Relaxed surfaces of RuNi3Sc4 (Im-3m)

Miller indices refer to the conventional cell with roughly a = 6.3 Å. A slab's termination, or an adsorbate's site, needn't be the most stable one. Unless it was free, the lattice is the bulk crystal's, which may come from another functional.

A (110) slab (12 Ni, 4 Ru and 16 Sc atoms, net moment 1.2 μB), relaxed in r2SCAN with the first 16 atoms held:
32
Lattice="6.3215 0 0 0 8.9399 0 0 0 21.6049" pbc="T T F"
Sc 1.587 0 6.203
Sc 4.735 0 6.203
Sc 1.574 4.47 6.203
Sc 4.747 4.47 6.203
Ni 0 2.212 6.451
Ni 3.161 2.258 6.451
Ni 0 6.728 6.451
Ni 3.161 6.682 6.451
Ni 0 0 8.435
Ru 3.161 0 8.435
Sc 1.58 2.235 8.435
Sc 4.741 2.235 8.435
Ru 0 4.47 8.435
Ni 3.161 4.47 8.435
Sc 1.58 6.705 8.435
Sc 4.741 6.705 8.435
Sc 1.568 0 10.68
Sc 4.754 0 10.68
Sc 1.594 4.47 10.68
Sc 4.728 4.47 10.68
Ni 3.161 2.208 10.759
Ni 0 2.262 10.759
Ni 0 6.678 10.759
Ni 3.161 6.732 10.759
Ni 3.161 0 12.662
Ni 0 4.47 12.663
Ru 0 0 12.755
Ru 3.161 4.47 12.756
Sc 1.581 2.235 12.99
Sc 4.741 2.235 12.99
Sc 1.581 6.705 12.99
Sc 4.741 6.705 12.99

A (110) slab (12 Ni, 4 Ru and 16 Sc atoms, net moment 1.2 μB), relaxed in r2SCAN with the first 16 atoms held:
32
Lattice="6.3215 0 0 0 8.9399 0 0 0 21.6049" pbc="T T F"
Sc 1.581 2.235 6.151
Sc 4.741 2.235 6.151
Sc 1.581 6.705 6.151
Sc 4.741 6.705 6.151
Ru 0 0 6.371
Ni 3.161 0 6.444
Ni 0 4.47 6.444
Ru 3.161 4.47 6.371
Sc 1.58 0 8.435
Sc 4.741 0 8.435
Ni 0 2.235 8.435
Ni 3.161 2.235 8.435
Sc 1.58 4.47 8.435
Sc 4.741 4.47 8.435
Ni 0 6.705 8.435
Ni 3.161 6.705 8.435
Ru 3.161 0 10.748
Sc 1.58 2.235 10.666
Sc 4.741 2.235 10.666
Ru 0 4.47 10.748
Sc 1.58 6.705 10.666
Sc 4.741 6.705 10.666
Ni 0 0 10.774
Ni 3.161 4.47 10.774
Ni 0 2.206 12.664
Ni 3.161 2.264 12.664
Ni 0 6.734 12.664
Ni 3.161 6.676 12.664
Sc 1.588 0 12.938
Sc 4.734 0 12.938
Sc 1.573 4.47 12.937
Sc 4.748 4.47 12.937

A (110) slab with H2O added as an adsorbate (2 H, 12 Ni, 1 O, 4 Ru and 16 Sc atoms, net moment 1.2 μB), relaxed in r2SCAN with the first 16 atoms held:
35
Lattice="6.3215 0 0 0 8.9399 0 0 0 21.6049" pbc="T T F"
Sc 1.581 2.235 6.151
Sc 4.741 2.235 6.151
Sc 1.581 6.705 6.151
Sc 4.741 6.705 6.151
Ru 0 0 6.371
Ni 3.161 0 6.444
Ni 0 4.47 6.444
Ru 3.161 4.47 6.371
Sc 1.58 0 8.435
Sc 4.741 0 8.435
Ni 0 2.235 8.435
Ni 3.161 2.235 8.435
Sc 1.58 4.47 8.435
Sc 4.741 4.47 8.435
Ni 0 6.705 8.435
Ni 3.161 6.705 8.435
Ni 0 0.001 10.744
Ru 3.161 0.002 10.735
Sc 1.586 2.241 10.662
Sc 4.736 2.241 10.662
Sc 1.592 6.699 10.664
Sc 4.729 6.699 10.664
Ru 0 4.479 10.776
Ni 3.161 4.467 10.778
Ni 0 2.139 12.614
Ni 0 6.867 12.604
Ni 3.161 2.293 12.676
Ni 3.161 6.648 12.681
Sc 1.59 0.003 12.93
Sc 4.732 0.003 12.93
Sc 1.566 4.459 12.973
Sc 4.756 4.459 12.974
O 0.001 4.834 14.736
H 0 5.835 14.712
H 0.003 4.505 15.647

A (110) slab with H2O added as an adsorbate (2 H, 12 Ni, 1 O, 4 Ru and 16 Sc atoms, net moment 1 μB), relaxed in r2SCAN with the first 16 atoms held:
35
Lattice="6.3215 0 0 0 8.9399 0 0 0 21.6049" pbc="T T F"
Sc 1.587 0 6.203
Sc 4.735 0 6.203
Sc 1.574 4.47 6.203
Sc 4.747 4.47 6.203
Ni 0 2.212 6.451
Ni 3.161 2.258 6.451
Ni 0 6.728 6.451
Ni 3.161 6.682 6.451
Ni 0 0 8.435
Ru 3.161 0 8.435
Sc 1.58 2.235 8.435
Sc 4.741 2.235 8.435
Ru 0 4.47 8.435
Ni 3.161 4.47 8.435
Sc 1.58 6.705 8.435
Sc 4.741 6.705 8.435
Sc 4.752 0.012 10.664
Ni 3.146 2.209 10.747
Ni 0.014 2.26 10.75
Sc 1.591 4.496 10.691
Sc 4.73 4.457 10.663
Ni 3.161 6.729 10.749
Sc 1.566 8.915 10.686
Ni 6.319 6.678 10.753
Ni 3.16 0.001 12.654
Ru 6.313 0.009 12.746
Ru 3.189 4.452 12.748
Ni 6.303 4.464 12.661
Sc 4.734 6.711 12.924
Sc 1.587 2.237 12.977
Sc 4.742 2.236 12.995
Sc 1.578 6.709 13.148
H 2.269 5.339 15.111
O 1.593 6.035 15.295
H 0.771 5.527 15.396

A (110) slab with H2O added as an adsorbate (2 H, 12 Ni, 1 O, 4 Ru and 16 Sc atoms, net moment 1.2 μB), relaxed in r2SCAN with the first 16 atoms held:
35
Lattice="6.3215 0 0 0 8.9399 0 0 0 21.6049" pbc="T T F"
Sc 1.581 2.235 6.151
Sc 4.741 2.235 6.151
Sc 1.581 6.705 6.151
Sc 4.741 6.705 6.151
Ru 0 0 6.371
Ni 3.161 0 6.444
Ni 0 4.47 6.444
Ru 3.161 4.47 6.371
Sc 1.58 0 8.435
Sc 4.741 0 8.435
Ni 0 2.235 8.435
Ni 3.161 2.235 8.435
Sc 1.58 4.47 8.435
Sc 4.741 4.47 8.435
Ni 0 6.705 8.435
Ni 3.161 6.705 8.435
Sc 4.737 6.702 10.647
Sc 1.575 2.22 10.672
Sc 4.736 2.237 10.656
Ru 0.001 4.471 10.739
Sc 1.575 6.72 10.69
Ru 3.153 8.935 10.745
Ni 3.154 4.471 10.756
Ni 6.315 8.937 10.767
Ni 6.31 2.197 12.653
Ni 3.157 2.269 12.65
Ni 3.209 6.655 12.66
Ni 6.261 6.731 12.665
Sc 4.721 0.008 12.895
Sc 1.568 4.466 12.914
Sc 4.743 4.467 12.934
Sc 1.567 0.008 13.053
H 2.371 7.521 15.044
H 0.845 7.579 15.083
O 1.634 8.156 15.173

A (110) slab with NH3 added as an adsorbate (3 H, 1 N, 12 Ni, 4 Ru and 16 Sc atoms, net moment 1.1 μB), relaxed in r2SCAN with the first 16 atoms held:
36
Lattice="6.3215 0 0 0 8.9399 0 0 0 21.6049" pbc="T T F"
Sc 1.587 0 6.203
Sc 4.735 0 6.203
Sc 1.574 4.47 6.203
Sc 4.747 4.47 6.203
Ni 0 2.212 6.451
Ni 3.161 2.258 6.451
Ni 0 6.728 6.451
Ni 3.161 6.682 6.451
Ni 0 0 8.435
Ru 3.161 0 8.435
Sc 1.58 2.235 8.435
Sc 4.741 2.235 8.435
Ru 0 4.47 8.435
Ni 3.161 4.47 8.435
Sc 1.58 6.705 8.435
Sc 4.741 6.705 8.435
Sc 4.752 0.015 10.663
Ni 3.145 2.21 10.747
Ni 0.016 2.258 10.747
Sc 1.594 4.494 10.692
Sc 4.729 4.455 10.664
Ni 3.162 6.729 10.74
Ni 6.32 6.68 10.742
Sc 1.567 8.915 10.691
Ni 3.164 0.002 12.667
Ni 6.311 4.465 12.666
Ru 6.307 0.012 12.757
Ru 3.183 4.455 12.758
Sc 4.738 6.709 12.899
Sc 1.582 2.237 12.977
Sc 4.741 2.233 12.988
Sc 1.58 6.698 13.147
N 1.525 6.595 15.461
H 0.761 5.99 15.744
H 2.385 6.187 15.815
H 1.392 7.51 15.88
